Relaxed surfaces of AlMg2ScO5 (Cmcm)

Miller indices refer to the conventional cell with roughly a = 2.9 Å, b = 9.6 Å, c = 12.4 Å. A slab's termination, or an adsorbate's site, needn't be the most stable one. Unless it was free, the lattice is the bulk crystal's, which may come from another functional.

A (130) slab (10 Al, 20 Mg, 50 O and 10 Sc atoms), relaxed in r2SCAN:
90
Lattice="6.4627 0 0 0 12.2712 0 0 0 25.5844" pbc="T T F"
O 1.104 3.068 7.336
Sc 5.646 3.068 7.72
O 3.956 1.718 7.995
O 3.956 4.418 7.995
Mg 1.869 1.385 8.057
Mg 1.869 4.751 8.057
O 6.359 0.577 8.346
O 6.359 5.558 8.346
Al 4.529 0.116 8.67
Al 4.529 6.019 8.67
O 2.651 6.574 8.774
O 2.651 11.833 8.774
Mg 0.695 7.402 8.901
Mg 0.695 11.005 8.901
O 5.087 7.76 8.996
O 5.087 10.647 8.996
O 1.533 9.203 9.304
Sc 3.623 9.203 9.385
Sc 3.672 3.068 9.747
O 5.732 3.068 9.68
O 2.006 1.743 10.151
O 2.006 4.392 10.151
Mg 0.003 1.34 10.258
Mg 0.003 4.795 10.258
O 4.477 0.567 10.483
O 4.477 5.569 10.483
Al 2.601 0.011 10.641
Al 2.601 6.125 10.641
O 0.754 6.681 10.905
O 0.754 11.726 10.905
Mg 5.266 7.441 11.076
O 3.232 7.869 11.14
O 3.232 10.538 11.14
Mg 5.266 10.966 11.076
Sc 1.55 9.203 11.47
O 5.983 9.203 11.6
O 3.802 3.068 11.793
Sc 1.777 3.068 11.908
O 0.106 1.723 12.299
O 0.106 4.413 12.299
Mg 4.531 1.349 12.394
Mg 4.531 4.787 12.394
O 2.569 0.523 12.545
O 2.569 5.612 12.545
Al 0.708 0 12.792
Al 0.708 6.136 12.792
O 5.311 6.659 13.039
O 5.311 11.748 13.039
Mg 3.348 7.484 13.19
Mg 3.348 10.922 13.19
O 1.31 7.859 13.285
O 1.31 10.548 13.285
Sc 6.103 9.203 13.677
O 4.077 9.203 13.792
O 1.896 3.068 13.984
Sc 6.329 3.068 14.114
O 4.647 1.733 14.445
O 4.647 4.402 14.445
Mg 2.613 1.305 14.508
Mg 2.613 4.83 14.508
O 0.662 0.545 14.679
O 0.662 5.591 14.679
Al 5.278 6.147 14.944
Al 5.278 12.26 14.944
O 3.403 6.703 15.101
O 3.403 11.704 15.101
Mg 1.413 7.476 15.326
Mg 1.413 10.931 15.326
O 5.873 7.879 15.434
O 5.873 10.528 15.434
Sc 4.207 9.203 15.837
O 2.147 9.203 15.904
Sc 4.256 3.068 16.199
O 6.346 3.068 16.28
O 2.792 1.625 16.589
O 2.792 4.511 16.589
Mg 0.721 1.266 16.684
Mg 0.721 4.87 16.684
O 5.229 0.438 16.811
O 5.229 5.697 16.811
Al 3.35 6.252 16.914
Al 3.35 12.155 16.914
O 1.52 6.713 17.238
O 1.52 11.694 17.238
Mg 6.01 7.52 17.527
Mg 6.01 10.886 17.527
O 3.923 7.853 17.59
O 3.923 10.554 17.59
Sc 2.233 9.203 17.864
O 0.312 9.203 18.249

A (130) slab (16 Al, 32 Mg, 80 O and 16 Sc atoms), relaxed in r2SCAN with the first 52 atoms held:
144
Lattice="6.4627 0 0 0 12.2712 0 0 0 32.0082" pbc="T T F"
O 5.3 6.666 13.046
O 5.3 11.741 13.046
Mg 3.349 7.468 13.228
Mg 3.349 10.939 13.228
O 1.311 7.849 13.332
O 1.311 10.558 13.332
Sc 6.079 9.203 13.744
O 1.916 3.068 13.874
O 4.045 9.203 13.852
Sc 6.345 3.068 13.982
O 4.65 1.713 14.394
O 4.65 4.423 14.394
Mg 2.612 1.332 14.498
Mg 2.612 4.803 14.498
O 0.661 0.53 14.68
O 0.661 5.606 14.68
Al 5.253 0 14.933
Al 5.253 6.136 14.933
O 3.382 6.666 15.187
O 3.382 11.741 15.187
Mg 1.431 7.468 15.369
Mg 1.431 10.939 15.369
O 5.855 7.849 15.473
O 5.855 10.558 15.473
Sc 4.161 9.203 15.885
O 6.46 3.068 16.015
O 2.127 9.203 15.993
Sc 4.427 3.068 16.123
O 2.732 1.713 16.535
O 2.732 4.423 16.535
Mg 0.694 1.332 16.639
Mg 0.694 4.803 16.639
O 5.205 0.53 16.821
O 5.205 5.606 16.821
Al 3.335 0 17.075
Al 3.335 6.136 17.075
O 1.464 6.666 17.329
O 1.464 11.741 17.329
Mg 5.975 7.468 17.51
Mg 5.975 10.939 17.51
O 3.937 7.849 17.614
O 3.937 10.558 17.614
Sc 2.243 9.203 18.026
O 0.209 9.203 18.134
O 4.542 3.068 18.156
Sc 2.509 3.068 18.264
O 0.814 1.713 18.676
O 0.814 4.423 18.676
Mg 5.239 1.332 18.78
Mg 5.239 4.803 18.78
O 3.287 0.53 18.962
O 3.287 5.606 18.962
O 1.115 3.068 7.335
Sc 5.657 3.068 7.706
O 3.964 1.708 7.987
O 3.964 4.427 7.987
Mg 1.873 1.372 8.054
Mg 1.873 4.763 8.054
O 6.364 0.562 8.343
O 6.364 5.574 8.343
Al 4.531 0.103 8.672
Al 4.531 6.033 8.672
O 2.655 6.59 8.775
O 2.655 11.816 8.775
Mg 0.691 7.414 8.913
Mg 0.691 10.993 8.913
O 5.087 7.77 9.011
O 5.087 10.636 9.011
O 1.523 9.203 9.332
Sc 3.607 9.203 9.403
Sc 3.685 3.068 9.718
O 5.746 3.068 9.663
O 2.013 1.732 10.134
O 2.013 4.404 10.134
Mg 0.004 1.328 10.248
Mg 0.004 4.808 10.248
O 4.479 0.555 10.479
O 4.479 5.58 10.479
Al 2.601 6.139 10.645
Al 2.601 12.267 10.645
O 0.757 6.699 10.916
O 0.757 11.708 10.916
Mg 5.264 7.453 11.092
Mg 5.264 10.953 11.092
O 3.231 7.875 11.161
O 3.231 10.532 11.161
Sc 1.544 9.203 11.513
O 5.978 9.203 11.66
Sc 1.796 3.068 11.85
O 3.823 3.068 11.755
O 0.108 1.706 12.267
O 0.108 4.43 12.267
Mg 4.522 1.338 12.372
Mg 4.522 4.798 12.372
O 2.571 0.513 12.544
O 2.571 5.623 12.544
Al 0.71 6.143 12.804
Al 0.71 12.263 12.804
Al 1.415 0.008 19.204
Al 1.415 6.128 19.204
O 6.016 6.648 19.464
O 6.016 11.758 19.464
Mg 4.066 7.474 19.636
Mg 4.066 10.933 19.636
O 2.017 7.841 19.742
O 2.017 10.566 19.742
Sc 0.329 9.203 20.158
O 2.609 3.068 20.348
O 4.764 9.203 20.253
Sc 0.581 3.068 20.495
O 5.356 1.739 20.847
O 5.356 4.396 20.847
Mg 3.323 1.318 20.916
Mg 3.323 4.818 20.916
O 1.368 0.563 21.093
O 1.368 5.573 21.093
Al 5.986 0.004 21.363
Al 5.986 6.132 21.363
O 4.109 6.691 21.529
O 4.109 11.716 21.529
Mg 2.121 7.464 21.76
Mg 2.121 10.943 21.76
O 0.112 7.867 21.874
O 0.112 10.539 21.874
O 2.842 9.203 22.345
Sc 4.902 9.203 22.29
Sc 4.98 3.068 22.605
O 0.602 3.068 22.676
O 3.501 1.635 22.997
O 3.501 4.501 22.997
Mg 1.434 1.278 23.095
Mg 1.434 4.858 23.095
O 5.933 0.455 23.233
O 5.933 5.681 23.233
Al 4.057 6.238 23.337
Al 4.057 12.169 23.337
O 2.223 6.697 23.665
O 2.223 11.71 23.665
Mg 0.252 7.508 23.954
O 4.623 7.844 24.021
O 4.623 10.563 24.021
Mg 0.252 10.899 23.954
Sc 2.93 9.203 24.302
O 1.01 9.203 24.673
